Relaxed point defects in NBe4C3BSi3 (P3m1)

Each is one defect in a periodic cell, named by the atoms that it adds and removes. Nearby atoms may have rearranged, and its site needn't be the most stable one. Unless it was free, the lattice is the bulk crystal's, which may come from another functional.

One interstitial H atom (B9Be36C27HN9Si27, charge +1), loosely relaxed in r2SCAN:
109
Lattice="9.2904 0 0 4.6452 8.0457 0 0 0 12.5374" pbc="T T T"
Be 3.092 1.785 0.358
Be 6.194 1.785 0.365
Be 9.295 1.784 0.358
Be 4.644 4.47 0.365
Be 7.743 4.469 0.365
Be 10.839 4.473 0.36
Be 9.294 7.149 0.36
Be 12.385 7.15 0.361
Be 6.193 7.157 0.358
Be 4.645 2.68 1.672
Be 7.738 2.681 1.673
Be 10.837 2.692 1.668
Be 3.097 5.361 1.665
Be 6.192 5.359 1.673
Be 9.288 5.36 1.665
Be 7.751 8.036 1.667
Be 10.838 8.045 1.665
Be 13.924 8.038 1.671
C 3.086 1.78 2.307
C 6.192 1.784 2.29
C 9.301 1.779 2.313
C 4.643 4.467 2.29
C 7.74 4.466 2.291
C 10.837 4.469 2.285
C 9.291 7.147 2.285
C 12.385 7.148 2.286
C 6.193 7.162 2.313
Be 1.552 0.894 2.84
Be 4.648 0.889 2.896
Be 7.738 0.89 2.898
Be 3.095 3.58 2.896
Be 6.192 3.574 2.897
Be 9.291 3.58 2.898
Be 4.641 6.255 2.898
Be 7.747 6.254 2.898
Be 10.84 6.258 2.882
Be 6.189 1.783 4.145
Be 4.641 4.465 4.145
Be 7.734 4.463 4.144
Be 10.836 4.488 4.125
Be 9.306 7.137 4.125
Be 12.37 7.14 4.13
Be 3.114 1.796 4.16
Be 9.262 1.8 4.172
Be 6.191 7.119 4.171
B 4.651 0.891 4.912
B 7.732 0.895 4.911
B 3.098 3.582 4.913
B 6.189 3.572 4.918
B 9.28 3.585 4.914
B 4.642 6.247 4.912
B 7.744 6.243 4.914
B 10.839 6.257 4.918
B 1.547 0.893 4.977
Si 4.647 2.683 5.749
Si 10.833 2.785 5.742
Si 12.386 5.366 5.747
Si 7.828 7.989 5.742
Si 10.84 8.043 5.746
Si 13.859 8.001 5.735
Si 7.733 2.686 5.751
Si 6.192 5.352 5.751
Si 9.295 5.367 5.752
H 1.606 0.919 6.17
C 0 0 7.626
C 4.65 2.684 7.638
C 7.739 2.685 7.639
C 10.841 2.69 7.632
C 6.195 5.359 7.639
C 9.296 5.367 7.643
C 12.386 5.367 7.64
C 7.75 8.043 7.632
C 10.841 8.043 7.64
Si 3.108 1.795 8.256
Si 6.197 1.788 8.26
Si 9.286 1.795 8.252
Si 4.646 4.473 8.26
Si 7.747 4.473 8.26
Si 10.843 4.476 8.268
Si 6.197 7.144 8.252
Si 9.297 7.153 8.267
Si 12.39 7.154 8.263
C 9.294 1.79 10.149
C 6.197 7.154 10.149
C 3.099 1.79 10.151
C 6.196 1.789 10.157
C 4.648 4.471 10.157
C 7.746 4.472 10.156
C 10.842 4.472 10.158
C 9.295 7.153 10.158
C 12.39 7.153 10.156
Si 0.001 0 10.768
Si 3.097 0 10.769
Si 6.195 0.001 10.772
Si 1.549 2.682 10.769
Si 4.646 2.682 10.772
Si 7.742 2.682 10.772
Si 3.098 5.364 10.772
Si 6.194 5.364 10.772
Si 9.29 5.363 10.772
N 4.635 2.675 12.522
N 7.743 2.675 12.523
N 10.834 2.675 12.519
N 6.188 5.367 12.522
N 9.285 5.36 12.518
N 12.383 5.361 12.518
N 4.643 8.044 12.519
N 7.734 8.043 12.518
N 10.835 8.042 12.518

One interstitial H atom (B9Be36C27HN9Si27, charge -1), loosely relaxed in r2SCAN:
109
Lattice="9.2904 0 0 4.6452 8.0457 0 0 0 12.5374" pbc="T T T"
Be 3.1 1.789 0.372
Be 6.193 1.793 0.373
Be 9.286 1.789 0.372
Be 4.648 4.467 0.374
Be 7.738 4.468 0.373
Be 10.838 4.469 0.371
Be 6.193 7.148 0.371
Be 9.29 7.152 0.371
Be 12.386 7.152 0.373
Be 4.645 2.682 1.677
Be 7.738 2.682 1.676
Be 10.836 2.68 1.68
Be 3.095 5.361 1.675
Be 6.192 5.36 1.677
Be 9.288 5.362 1.674
Be 7.74 8.044 1.68
Be 10.836 8.044 1.675
Be 13.933 8.043 1.68
C 3.096 1.787 2.29
C 6.193 1.789 2.287
C 9.288 1.787 2.29
C 4.644 4.468 2.288
C 7.74 4.468 2.288
C 10.838 4.47 2.29
C 6.192 7.149 2.29
C 9.291 7.15 2.29
C 12.384 7.15 2.29
Be 1.548 0.893 2.911
Be 4.648 0.897 2.907
Be 7.738 0.897 2.908
Be 3.101 3.577 2.908
Be 6.194 3.577 2.909
Be 9.285 3.577 2.908
Be 4.645 6.253 2.908
Be 7.741 6.253 2.908
Be 10.838 6.258 2.908
Be 3.098 1.788 4.16
Be 6.191 1.793 4.156
Be 9.283 1.789 4.16
Be 4.648 4.464 4.156
Be 7.734 4.465 4.158
Be 10.836 4.468 4.159
Be 6.191 7.143 4.16
Be 9.288 7.149 4.159
Be 12.383 7.149 4.159
B 1.548 0.895 4.916
B 4.651 0.9 4.906
B 7.737 0.899 4.906
B 3.103 3.579 4.908
B 6.195 3.579 4.929
B 9.285 3.579 4.908
B 4.646 6.252 4.907
B 7.742 6.253 4.907
B 10.838 6.259 4.923
Si 6.194 0.007 5.743
Si 10.84 2.696 5.728
Si 3.102 5.362 5.743
Si 9.286 5.362 5.743
Si 7.755 8.041 5.727
Si 13.924 8.041 5.727
Si 4.643 2.681 5.761
Si 7.747 2.679 5.762
Si 6.193 5.372 5.762
C 6.197 0 7.636
C 10.845 2.743 7.585
C 3.1 5.366 7.637
C 9.289 5.366 7.639
C 7.797 8.018 7.583
C 13.887 8.021 7.588
C 4.628 2.676 7.653
C 7.767 2.668 7.653
C 6.194 5.398 7.652
Si 6.197 1.799 8.247
Si 10.843 4.481 8.239
Si 9.301 7.154 8.238
Si 12.385 7.152 8.241
Si 3.008 1.733 8.274
Si 9.393 1.735 8.28
Si 4.658 4.473 8.252
Si 7.739 4.47 8.252
Si 6.197 7.273 8.284
H 1.548 0.891 8.812
C 10.839 4.468 10.15
C 9.292 7.156 10.149
C 3.114 1.796 10.178
C 6.194 1.789 10.156
C 9.277 1.8 10.185
C 4.647 4.473 10.161
C 7.746 4.471 10.16
C 6.194 7.137 10.189
C 12.389 7.153 10.153
Si 3.093 0.001 10.776
Si 6.192 0.001 10.766
Si 9.29 0.002 10.777
Si 1.55 2.677 10.776
Si 4.649 2.685 10.772
Si 7.735 2.682 10.773
Si 6.194 5.359 10.773
Si 9.29 5.366 10.765
Si 12.385 5.362 10.765
N 4.646 2.682 12.526
N 7.731 2.683 12.526
N 10.834 2.684 12.527
N 6.189 5.354 12.526
N 9.286 5.361 12.518
N 12.381 5.361 12.518
N 7.741 8.041 12.528
N 10.834 8.043 12.519
N 13.924 8.04 12.528

One interstitial H atom (B9Be36C27HN9Si27, atomic moments summing to 0.2 μB), loosely relaxed in r2SCAN:
109
Lattice="9.2904 0 0 4.6452 8.0457 0 0 0 12.5374" pbc="T T T"
Be 3.091 1.784 0.36
Be 6.193 1.784 0.369
Be 9.295 1.783 0.363
Be 4.642 4.469 0.369
Be 7.742 4.469 0.369
Be 10.838 4.472 0.361
Be 9.293 7.148 0.362
Be 12.384 7.149 0.365
Be 6.192 7.157 0.363
Be 4.643 2.679 1.674
Be 7.738 2.68 1.679
Be 10.834 2.689 1.669
Be 3.095 5.359 1.668
Be 6.191 5.358 1.679
Be 9.285 5.359 1.666
Be 7.747 8.036 1.669
Be 10.836 8.044 1.668
Be 13.924 8.037 1.677
C 3.083 1.779 2.302
C 6.188 1.783 2.288
C 9.299 1.777 2.312
C 4.64 4.466 2.288
C 7.738 4.465 2.29
C 10.834 4.468 2.281
C 9.286 7.147 2.281
C 12.381 7.147 2.284
C 6.19 7.161 2.312
Be 1.549 0.894 2.856
Be 4.643 0.888 2.899
Be 7.738 0.889 2.907
Be 3.091 3.577 2.899
Be 6.191 3.573 2.906
Be 9.287 3.577 2.906
Be 4.64 6.253 2.907
Be 7.742 6.253 2.906
Be 10.836 6.256 2.885
Be 6.188 1.782 4.15
Be 4.64 4.463 4.149
Be 10.833 4.485 4.127
Be 9.302 7.138 4.127
Be 12.368 7.138 4.134
Be 3.109 1.794 4.165
Be 9.255 1.795 4.181
Be 7.73 4.461 4.154
Be 6.184 7.116 4.181
B 4.649 0.893 4.902
B 7.727 0.892 4.909
B 3.098 3.582 4.902
B 6.187 3.57 4.917
B 9.276 3.582 4.914
B 4.638 6.242 4.91
B 7.74 6.241 4.914
B 10.837 6.257 4.906
B 1.544 0.891 4.969
Si 4.64 2.678 5.747
Si 7.725 2.679 5.75
Si 10.839 2.796 5.748
Si 12.375 5.361 5.748
Si 7.84 7.988 5.748
Si 10.831 8.037 5.747
Si 13.848 7.994 5.739
Si 6.184 5.349 5.75
Si 9.304 5.371 5.754
H 1.597 0.918 6.159
C 0.011 0.005 7.626
C 3.103 0.001 7.629
C 6.2 0.001 7.643
C 1.553 2.684 7.63
C 4.653 2.687 7.639
C 7.749 2.689 7.64
C 3.101 5.371 7.644
C 6.204 5.366 7.64
C 9.297 5.367 7.643
Si 3.104 1.792 8.243
Si 6.204 1.792 8.247
Si 4.653 4.478 8.248
Si 10.841 4.47 8.243
Si 9.291 7.153 8.245
Si 12.399 7.161 8.247
Si 9.299 1.799 8.258
Si 7.759 4.479 8.261
Si 6.208 7.154 8.258
C 3.108 1.795 10.15
C 10.849 4.476 10.148
C 9.301 7.157 10.15
C 12.395 7.157 10.149
C 6.2 1.791 10.152
C 9.295 1.793 10.157
C 4.65 4.476 10.152
C 7.751 4.475 10.161
C 6.2 7.154 10.157
Si 0.003 0.002 10.769
Si 3.102 0.003 10.764
Si 6.199 0.001 10.77
Si 1.553 2.685 10.764
Si 4.652 2.686 10.77
Si 7.743 2.684 10.773
Si 3.1 5.367 10.77
Si 6.196 5.363 10.773
Si 9.298 5.368 10.768
N 4.637 2.673 12.522
N 7.743 2.674 12.526
N 10.834 2.675 12.516
N 3.094 5.359 12.518
N 6.189 5.366 12.525
N 9.285 5.36 12.516
N 4.644 8.042 12.522
N 7.735 8.043 12.516
N 10.837 8.04 12.518
